Relaxed surfaces of LaAs2Ba2I (P-3m1)

Miller indices refer to the conventional cell with roughly a = 4.6 Å, c = 12.0 Å. A slab's termination, or an adsorbate's site, needn't be the most stable one. Unless it was free, the lattice is the bulk crystal's, which may come from another functional.

A (0001) slab (4 As, 4 Ba, 2 I and 2 La atoms), relaxed in r2SCAN:
12
Lattice="4.6284 0 0 0 8.0166 0 0 0 27.8678" pbc="T T F"
I 0 0.049 8.101
Ba 2.314 6.767 10.402
Ba 0 2.59 10.501
As 0 5.332 12.192
As 2.314 1.348 12.259
La 2.314 4.043 13.904
La 0 7.981 13.964
As 0 2.661 15.609
As 2.314 6.693 15.676
Ba 2.314 1.418 17.367
Ba 0 5.258 17.466
I 2.314 3.959 19.766

A (0001) slab (2 As, 2 Ba, 1 I and 1 La atoms), relaxed in r2SCAN with the first 2 atoms held:
6
Lattice="4.6284 0 0 -2.3142 4.0083 0 0 0 25.3137" pbc="T T F"
La 0 0 11.38
As 0 2.672 13.09
Ba 0 2.672 7.913
As 2.314 1.336 9.495
Ba 2.314 1.336 15.159
I 0 0 17.247

A (01-12) slab (10 As, 10 Ba, 5 I and 5 La atoms), relaxed in r2SCAN:
30
Lattice="4.6284 0 0 0 14.4878 0 0 0 29.7557" pbc="T T F"
Ba 2.314 7.946 7.865
I 0 4.967 8.01
As 0 10.052 8.174
Ba 2.314 2.005 8.433
La 2.314 12.257 8.517
As 0 14.282 8.522
Ba 0 10.042 11.344
I 2.314 7.192 11.411
As 2.314 12.27 11.519
La 0 14.472 11.612
As 2.314 2.125 11.677
Ba 0 4.329 11.729
Ba 2.314 12.341 14.693
As 0 0.057 14.797
La 2.314 2.218 14.878
I 0 9.462 14.878
As 0 4.379 14.959
Ba 2.314 6.583 15.063
Ba 0 0.107 18.027
As 2.314 2.31 18.079
La 0 4.452 18.143
As 2.314 6.654 18.237
I 2.314 11.732 18.344
Ba 0 8.881 18.412
As 0 4.642 21.234
La 2.314 6.667 21.239
Ba 2.314 2.43 21.322
As 0 8.871 21.581
I 0 13.957 21.746
Ba 2.314 10.978 21.891

A (01-13) slab (20 As, 20 Ba, 10 I and 10 La atoms), relaxed in r2SCAN:
60
Lattice="9.2567 0 0 -2.3142 17.0361 0 0 0 29.9967" pbc="T T F"
I 0 3.804 7.823
Ba 2.24 1.224 8.767
Ba 7.016 1.226 8.767
As 6.942 16.144 9.335
As 2.314 16.196 9.288
La 0.013 14.196 9.727
La 4.613 14.197 9.727
Ba -0.003 9.88 9.819
Ba 4.63 9.892 9.838
As 2.31 12.009 9.821
As 6.946 12.01 9.808
I 2.341 7.075 10.526
I 6.916 7.074 10.527
Ba 0 4.292 11.41
Ba 4.628 4.306 11.54
As 2.322 2.106 11.882
As 6.934 2.106 11.883
La 2.314 17.034 12.283
La 6.942 17.018 12.304
As 0.002 14.849 12.661
As 4.625 14.848 12.66
Ba 2.314 12.636 12.938
Ba 6.942 12.637 12.924
I -0.001 9.866 13.426
I 4.629 9.869 13.443
Ba 2.303 7.132 14.229
Ba 6.954 7.132 14.23
As 0 4.95 14.618
As 4.628 4.958 14.632
La 2.314 2.829 14.998
La 6.943 2.829 14.998
As 0 0.7 15.365
As 4.628 0.708 15.379
Ba 0.011 15.562 15.768
Ba 4.617 15.563 15.767
I 2.315 12.829 16.571
I 6.942 12.825 16.553
Ba 0.001 10.059 17.059
Ba 4.629 10.058 17.073
As 2.312 7.846 17.335
As 6.946 7.846 17.337
La 0 5.66 17.714
La 4.629 5.676 17.693
As 2.307 3.553 18.114
As 6.951 3.552 18.114
Ba 0 1.353 18.457
Ba 4.628 1.366 18.587
I -0.027 15.62 19.47
I 4.655 15.62 19.469
As 0.004 10.685 20.176
As 4.625 10.684 20.189
Ba 2.317 12.815 20.178
Ba 6.94 12.803 20.159
La 2.301 8.499 20.269
La 6.958 8.497 20.27
As 0 6.499 20.709
As 4.629 6.551 20.662
Ba 2.389 4.434 21.23
Ba 6.869 4.433 21.229
I 4.628 1.854 22.173

A (01-11) slab (16 As, 16 Ba, 8 I and 8 La atoms), relaxed in r2SCAN:
48
Lattice="9.2567 0 0 -2.3142 12.7161 0 0 0 31.0158" pbc="T T F"
I 0.001 6.055 7.73
Ba 2.224 8.745 8.32
Ba 7.032 8.744 8.32
As 4.629 10.578 9.185
As -0.001 10.668 9.228
La 2.325 12.626 10.14
La 6.932 12.631 10.136
As 2.318 1.838 10.64
As 6.94 1.839 10.649
Ba 0.002 4.033 10.918
Ba 4.627 3.97 11.111
I 2.352 6.922 11.479
I 6.904 6.922 11.479
Ba 4.627 9.721 12.246
Ba 0.001 9.729 12.276
As 2.315 11.827 13.029
As 6.942 11.826 13.027
La 2.301 1.239 13.664
La 6.955 1.234 13.681
As -0.003 3.314 14.22
As 4.631 3.298 14.259
Ba 2.308 5.411 14.884
Ba 6.949 5.416 14.881
I 0.001 8.249 15.508
I 4.627 8.258 15.508
Ba 2.321 11.095 16.132
Ba 6.936 11.09 16.135
As 2.312 0.492 16.756
As 6.945 0.476 16.796
La -0.013 2.556 17.334
La 4.642 2.551 17.351
As 2.314 4.679 17.987
As 6.943 4.68 17.989
Ba 4.627 6.778 18.739
Ba 0.001 6.785 18.77
I 2.276 9.584 19.536
I 6.981 9.584 19.537
Ba 0.001 12.536 19.905
Ba 4.626 12.473 20.098
As 0.003 1.951 20.366
As 4.624 1.952 20.376
La 2.303 3.88 20.875
La 6.953 3.875 20.88
As 4.629 5.838 21.788
As -0.001 5.929 21.83
Ba 2.404 7.762 22.696
Ba 6.853 7.763 22.696
I 4.628 10.451 23.286
